Relaxed structures: Pnma GdGaO3(100) on P2/c ScNbO4(110)

1 cell of GdGaO3(100) on 1 of ScNbO4(110), with [001] along [001]; the film is strained by −1.6% and −3.9% in the plane and +2.7% along its normal. The learned potential PET-MAD placed the film on the substrate, for up to three pairs of terminations. DFT then relaxed up to 6 Å on each side of the interface, with the rest of the substrate held and the rest of the film rigid, and the same atoms of each slab alone.

The interface (14 Ga, 14 Gd, 10 Nb, 82 O and 10 Sc atoms), relaxed in r2SCAN+rVV10:
130
Lattice="5.0889 0 0 -0.0962 7.4417 0 0 0 51.84" pbc="T T F"
O 3.832 0.839 6.683
O 4.315 4.289 6.739
Sc 4.082 6.288 7.32
Nb 3.822 2.581 7.415
O 2.097 2.981 7.808
O 0.758 6.882 7.917
O 3.103 5.982 9.05
O 4.709 2.303 9.056
Nb 1.427 6.907 9.631
Sc 1.402 3.164 9.682
O 2.261 1.176 9.882
O 0.499 4.988 9.917
O 4.894 7.287 10.707
O 3.152 3.673 10.756
Sc 3.98 1.618 10.975
Nb 3.972 5.343 10.983
O 2.365 6.351 11.49
O 0.609 2.643 11.61
O 4.734 5.283 12.696
O 3.023 1.581 12.791
Nb 1.417 2.604 13.305
Sc 1.369 6.321 13.309
O 2.19 4.303 13.528
O 0.478 0.673 13.562
O 4.899 2.946 14.398
O 3.091 6.758 14.432
Nb 3.961 1.015 14.655
Sc 3.913 4.74 14.651
O 2.355 2.038 15.169
O 0.547 5.778 15.264
O 4.734 0.959 16.367
O 2.926 4.699 16.462
Sc 1.369 1.997 16.98
Nb 1.32 5.722 16.977
O 0.382 3.791 17.233
O 2.094 7.421 17.199
O 3.091 2.433 18.104
O 4.803 6.064 18.07
Sc 3.913 0.416 18.323
Nb 3.865 4.132 18.326
O 2.259 5.156 18.841
O 0.547 1.454 18.936
O 4.676 4.106 20.024
O 2.92 0.371 20.137
Nb 1.321 1.402 20.646
Sc 1.312 5.122 20.672
O 2.143 3.072 20.851
O 0.301 6.884 20.954
O 4.78 1.753 21.688
O 3.014 5.565 21.793
Sc 3.884 3.577 21.939
Nb 3.77 7.287 22.006
O 2.178 0.799 22.547
O 0.57 4.397 22.583
O 4.353 7.382 23.747
O 3.11 3.651 23.818
Sc 1.217 0.521 24.285
Nb 1.406 4.042 24.251
O 0.625 2.421 24.737
O 1.071 5.882 24.856
O 1.932 0.6 26.318
O 1.914 3.967 26.409
Gd 1.034 5.994 27.01
O 3.998 2.277 27.146
O 3.302 6.012 27.332
Ga 3.49 0.508 27.405
Ga 3.467 4.046 27.436
Gd 1.056 2.269 27.582
O 0.036 0.095 28.421
O -0.021 4.472 28.428
O 2.59 0.753 29.083
O 2.558 3.819 29.107
Gd 3.635 6.004 29.716
O 0.503 2.28 29.938
Ga 1.004 0.446 30.144
Ga 0.961 4.119 30.154
O 1.422 6.007 30.272
Gd 3.433 2.285 30.579
O 4.539 0.045 31.275
O 4.485 4.52 31.274
O 1.988 0.831 31.871
O 1.95 3.726 31.867
Gd 0.827 6.009 32.568
O 4.05 2.285 32.817
Ga 3.557 0.422 32.989
Ga 3.51 4.143 32.988
O 2.969 6.001 33.16
Gd 1.103 2.277 33.41
O 0.037 0.015 34.106
O -0.02 4.559 34.111
O 2.571 0.837 34.706
O 2.535 3.736 34.711
Gd 3.599 5.998 35.407
O 0.472 2.28 35.656
Ga 1.012 0.422 35.828
Ga 0.964 4.143 35.828
O 1.457 6.007 36
Gd 3.419 2.288 36.249
O 4.542 0.006 36.948
O 4.485 4.553 36.948
O 1.988 0.831 37.549
O 1.95 3.726 37.545
Gd 0.827 6.009 38.246
O 4.05 2.285 38.495
Ga 3.557 0.422 38.667
Ga 3.51 4.143 38.667
O 2.969 6.001 38.839
Gd 1.103 2.277 39.089
O 0.037 0.015 39.784
O -0.02 4.559 39.789
O 2.564 0.826 40.368
O 2.527 3.746 40.373
Gd 3.582 5.995 41.042
O 0.459 2.281 41.342
Ga 1.018 0.403 41.507
Ga 0.969 4.16 41.508
O 1.47 6.006 41.729
Gd 3.371 2.286 41.932
O 4.489 0.049 42.51
O 4.438 4.51 42.514
O 1.989 0.814 43.212
O 1.956 3.746 43.212
Gd 0.86 6.014 44.031
Ga 3.651 0.309 44.212
Ga 3.598 4.256 44.218
O 3.773 2.279 44.32
O 2.947 5.999 44.598
Gd 0.904 2.291 44.667
O 0.161 0.277 45.207
O 0.105 4.3 45.21

The strained slab of Pnma GdGaO3(100) alone (14 Ga, 14 Gd and 42 O atoms), relaxed in r2SCAN+rVV10:
70
Lattice="5.0889 0 0 -0.0962 7.4417 0 0 0 32" pbc="T T F"
O 1.866 0.555 6.569
O 1.825 3.992 6.566
Gd 0.966 5.99 7.071
O 4.023 2.282 7.216
O 3.287 6.002 7.395
Ga 3.45 0.518 7.571
Ga 3.407 4.038 7.567
Gd 1.061 2.269 7.777
O 0.018 0.047 8.586
O -0.043 4.513 8.587
O 2.602 0.757 9.273
O 2.556 3.804 9.27
Gd 3.631 5.997 9.868
O 0.486 2.276 10.1
Ga 0.996 0.434 10.31
Ga 0.949 4.124 10.311
O 1.425 6.002 10.444
Gd 3.422 2.285 10.763
O 4.533 0.035 11.443
O 4.476 4.519 11.439
O 1.977 0.827 12.043
O 1.938 3.723 12.039
Gd 0.816 6.006 12.739
O 4.038 2.282 12.989
Ga 3.546 0.419 13.161
Ga 3.498 4.139 13.16
O 2.958 5.997 13.332
Gd 1.092 2.274 13.582
O 0.026 0.011 14.277
O -0.031 4.555 14.283
O 2.56 0.834 14.878
O 2.523 3.733 14.883
Gd 3.587 5.994 15.578
O 0.461 2.277 15.828
Ga 1.001 0.419 16
Ga 0.953 4.14 15.999
O 1.445 6.003 16.172
Gd 3.407 2.284 16.421
O 4.53 0.002 17.12
O 4.474 4.549 17.12
O 1.977 0.827 17.721
O 1.938 3.723 17.717
Gd 0.816 6.006 18.418
O 4.038 2.282 18.667
Ga 3.546 0.419 18.839
Ga 3.498 4.139 18.838
O 2.958 5.997 19.011
Gd 1.092 2.274 19.26
O 0.026 0.011 19.956
O -0.031 4.555 19.961
O 2.553 0.823 20.54
O 2.515 3.743 20.545
Gd 3.57 5.992 21.214
O 0.448 2.277 21.514
Ga 1.007 0.4 21.679
Ga 0.957 4.156 21.679
O 1.458 6.002 21.901
Gd 3.36 2.283 22.104
O 4.477 0.045 22.681
O 4.426 4.506 22.685
O 1.977 0.81 23.383
O 1.945 3.743 23.384
Gd 0.848 6.011 24.202
Ga 3.639 0.306 24.384
Ga 3.586 4.252 24.39
O 3.761 2.275 24.492
Gd 0.892 2.288 24.839
O 2.935 5.995 24.77
O 0.149 0.274 25.379
O 0.094 4.297 25.382
